Relaxed structures: Fd-3m LaMg2(110) on F-43m ZnTe(110)

1 cell of LaMg2(110) on 2 of ZnTe(110), with [1-10] along [001]; the film is strained by −1.8% and −1.8% in the plane and +1.4% along its normal. The learned potential PET-MAD placed the film on the substrate, for up to three pairs of terminations. DFT then relaxed up to 6 Å on each side of the interface, with the rest of the substrate held and the rest of the film rigid, and the same atoms of each slab alone.

The interface (8 La, 16 Mg, 18 Te and 18 Zn atoms), relaxed in r2SCAN+rVV10:
60
Lattice="0 6.0853 0 -8.606 0 0 0 0 43.2" pbc="T T F"
Te -6.458 4.4 6.564
Te -2.155 4.4 6.564
Zn -4.308 5.62 7.292
Zn -0.005 5.62 7.292
Zn -6.456 3.059 8.825
Zn -2.153 3.059 8.825
Te -4.306 1.528 8.929
Te -0.003 1.528 8.929
Te -6.454 4.547 11.033
Te -2.151 4.547 11.033
Zn -4.302 6.075 11.076
Zn 0.001 6.075 11.076
Te -4.303 1.521 13.199
Te 0 1.521 13.199
Zn -6.455 3.043 13.199
Zn -2.151 3.043 13.199
Zn -4.303 0 15.351
Zn 0 0 15.351
Te -6.455 4.564 15.351
Te -2.151 4.564 15.351
Te -4.303 1.521 17.502
Te 0 1.521 17.502
Zn -6.455 3.043 17.502
Zn -2.151 3.043 17.502
Te -2.095 4.603 19.603
Zn -4.315 5.995 19.591
Zn -8.573 0.096 19.732
Te -6.497 4.56 19.683
Te -4.368 1.593 21.599
Zn -2.085 2.95 21.618
Zn -6.555 3.104 21.876
Te -8.581 1.429 22.033
Te -2.17 4.535 23.76
Zn -3.537 0.76 23.866
Te -6.209 4.181 24.337
Zn -1.042 0.947 24.84
La -6.54 1.149 25.413
Mg -3.322 2.567 25.881
La -0.241 4.066 26.246
Mg -3.427 5.67 26.212
Mg -5.501 4.064 27.52
Mg -1.08 1.044 27.565
La -2.262 4.077 29.007
La -4.321 1.089 29.098
Mg -7.542 2.561 29.099
Mg -7.529 5.63 29.088
Mg -1.072 1.051 30.668
Mg -5.375 4.108 30.668
Mg -3.205 2.573 32.243
Mg -3.206 5.615 32.241
La -6.45 1.054 32.255
La -8.567 4.093 32.256
Mg -1.076 1.05 33.794
Mg -5.34 4.091 33.797
La -4.252 1.044 35.33
Mg -7.512 2.572 35.346
La -2.167 4.101 35.33
Mg -7.513 5.614 35.349
Mg -1.177 1.05 36.836
Mg -5.241 4.087 36.834

The strained slab of Fd-3m LaMg2(110) alone (8 La and 16 Mg atoms), relaxed in r2SCAN+rVV10:
24
Lattice="0 6.0853 0 -8.606 0 0 0 0 24" pbc="T T F"
Mg -3.177 2.606 6.603
Mg -3.177 5.648 6.602
La -6.344 1.084 6.711
La -0.009 4.126 6.708
Mg -0.979 1.083 8.029
Mg -5.377 4.127 8.03
La -4.242 1.084 9.564
Mg -7.481 2.604 9.645
La -2.112 4.126 9.564
Mg -7.48 5.647 9.645
Mg -1.03 1.083 11.186
Mg -5.326 4.126 11.187
Mg -3.177 2.605 12.747
Mg -3.179 5.646 12.745
La -6.423 1.086 12.759
La -8.539 4.124 12.76
Mg -1.048 1.082 14.298
Mg -5.312 4.123 14.3
La -4.224 1.076 15.834
Mg -7.484 2.603 15.85
La -2.14 4.132 15.834
Mg -7.485 5.645 15.853
Mg -1.149 1.082 17.34
Mg -5.213 4.118 17.337

The interface (8 La, 16 Mg, 18 Te and 18 Zn atoms), relaxed in r2SCAN+rVV10:
60
Lattice="0 6.0853 0 -8.606 0 0 0 0 43.2" pbc="T T F"
Te -6.458 4.4 6.997
Te -2.155 4.4 6.997
Zn -4.308 5.62 7.725
Zn -0.005 5.62 7.725
Zn -6.456 3.059 9.257
Zn -2.153 3.059 9.257
Te -4.306 1.528 9.362
Te -0.003 1.528 9.362
Te -6.454 4.547 11.466
Te -2.151 4.547 11.466
Zn -4.302 6.075 11.509
Zn 0.001 6.075 11.509
Te -4.303 1.521 13.632
Te 0 1.521 13.632
Zn -6.455 3.043 13.632
Zn -2.151 3.043 13.632
Zn -4.303 0 15.783
Zn 0 0 15.783
Te -6.455 4.564 15.783
Te -2.151 4.564 15.783
Te -4.303 1.521 17.935
Te 0 1.521 17.935
Zn -6.455 3.043 17.935
Zn -2.151 3.043 17.935
Zn -4.349 0.006 20.089
Te -6.481 4.561 20.06
Te -2.18 4.597 20.069
Zn -0.017 6.084 20.073
Zn -2.171 3.016 22.132
Te -0.046 1.475 22.244
Zn -6.484 3.039 22.181
Te -4.286 1.473 22.274
Te -6.149 4.861 24.217
Zn -5.994 1.674 24.616
Te -2.176 3.969 24.642
Zn -0.252 0.665 24.897
Mg -3.545 0.465 25.217
Mg -7.991 3.351 25.619
La -4.605 3.412 26.895
La -6.846 0.402 27.171
Mg -1.466 1.915 27.197
Mg -1.393 5.038 27.255
Mg -3.638 0.403 28.596
Mg -7.851 3.433 28.653
Mg -5.723 1.938 30.223
La -2.476 3.478 30.204
Mg -5.726 4.971 30.226
La -0.421 0.409 30.288
Mg -3.582 0.428 31.804
Mg -7.882 3.471 31.809
Mg -1.43 1.951 33.308
Mg -1.43 4.995 33.31
La -6.854 0.431 33.403
La -4.614 3.474 33.401
Mg -3.521 0.429 34.939
Mg -7.943 3.474 34.933
La -0.32 0.434 36.233
La -2.536 3.47 36.239
Mg -5.732 1.955 36.33
Mg -5.734 4.998 36.325

The strained slab of Fd-3m LaMg2(110) alone (8 La and 16 Mg atoms), relaxed in r2SCAN+rVV10:
24
Lattice="0 6.0853 0 -8.606 0 0 0 0 24" pbc="T T F"
Mg -3.73 0.417 6.552
Mg -7.787 3.459 6.552
La -6.804 0.416 8.149
Mg -1.455 1.938 8.063
La -4.712 3.46 8.146
Mg -1.455 4.98 8.063
Mg -3.614 0.417 9.663
Mg -7.9 3.459 9.664
La -0.453 0.416 11.21
Mg -5.756 1.938 11.242
La -2.453 3.459 11.213
Mg -5.756 4.981 11.242
Mg -3.604 0.416 12.811
Mg -7.904 3.459 12.816
Mg -1.452 1.939 14.315
Mg -1.452 4.983 14.317
La -6.876 0.419 14.41
La -4.635 3.462 14.408
Mg -3.542 0.417 15.946
Mg -7.965 3.462 15.94
La -0.341 0.422 17.24
La -2.557 3.458 17.247
Mg -5.754 1.943 17.337
Mg -5.756 4.986 17.332

The interface (8 La, 16 Mg, 18 Te and 18 Zn atoms), relaxed in r2SCAN+rVV10:
60
Lattice="0 6.0853 0 -8.606 0 0 0 0 44.8" pbc="T T F"
Te -6.458 4.4 7.148
Te -2.155 4.4 7.148
Zn -4.308 5.62 7.876
Zn -0.005 5.62 7.876
Zn -6.456 3.059 9.409
Zn -2.153 3.059 9.409
Te -4.306 1.528 9.514
Te -0.003 1.528 9.514
Te -6.454 4.547 11.617
Te -2.151 4.547 11.617
Zn -4.302 6.075 11.661
Zn 0.001 6.075 11.661
Te -4.303 1.521 13.783
Te 0 1.521 13.783
Zn -6.455 3.043 13.783
Zn -2.151 3.043 13.783
Zn -4.303 0 15.935
Zn 0 0 15.935
Te -6.455 4.564 15.935
Te -2.151 4.564 15.935
Te -4.303 1.521 18.086
Te 0 1.521 18.086
Zn -6.455 3.043 18.086
Zn -2.151 3.043 18.086
Te -6.436 4.561 20.209
Te -2.189 4.623 20.184
Zn -8.59 6.044 20.208
Zn -4.34 0.085 20.318
Zn -2.244 2.931 22.145
Zn -6.396 2.967 22.29
Te -0.038 1.515 22.357
Te -4.302 1.431 22.595
Te -6.365 4.862 24.241
Te -2.162 4.349 24.454
Zn -0.331 0.316 24.809
Mg -8.1 2.982 25.293
Zn -3.65 0.366 25.697
La -4.573 3.243 26.485
La -6.805 0.17 27.134
Mg -1.421 1.636 27.068
Mg -1.383 4.722 27.195
Mg -3.622 0.141 28.514
Mg -7.788 3.195 28.491
La -0.36 0.139 30.11
Mg -5.657 1.698 30.1
La -2.434 3.215 30.116
Mg -5.681 4.717 30.102
Mg -3.514 0.165 31.69
Mg -7.814 3.209 31.695
Mg -1.347 1.693 33.221
La -4.598 3.214 33.227
Mg -1.347 4.726 33.224
La -6.754 0.169 33.29
Mg -3.451 0.166 34.758
Mg -7.822 3.211 34.849
La -0.262 0.171 36.216
Mg -5.594 1.691 36.299
La -2.38 3.21 36.294
Mg -5.596 4.733 36.301
Mg -3.32 0.17 37.771

The strained slab of Fd-3m LaMg2(110) alone (8 La and 16 Mg atoms), relaxed in r2SCAN+rVV10:
24
Lattice="0 6.0853 0 -8.606 0 0 0 0 25.6" pbc="T T F"
Mg -7.726 3.214 6.628
La -6.66 0.171 8.083
Mg -1.351 1.687 8.107
Mg -1.351 4.742 8.107
La -4.621 3.215 8.191
Mg -3.522 0.172 9.614
Mg -7.781 3.215 9.684
La -0.331 0.172 11.172
Mg -5.669 1.682 11.211
La -2.421 3.214 11.197
Mg -5.669 4.747 11.212
Mg -3.527 0.171 12.8
Mg -7.828 3.214 12.805
Mg -1.361 1.698 14.331
La -4.611 3.219 14.337
Mg -1.361 4.731 14.334
La -6.767 0.175 14.4
Mg -3.464 0.172 15.868
Mg -7.835 3.217 15.959
La -0.276 0.176 17.326
Mg -5.608 1.697 17.41
La -2.394 3.215 17.404
Mg -5.61 4.738 17.412
Mg -3.334 0.176 18.881
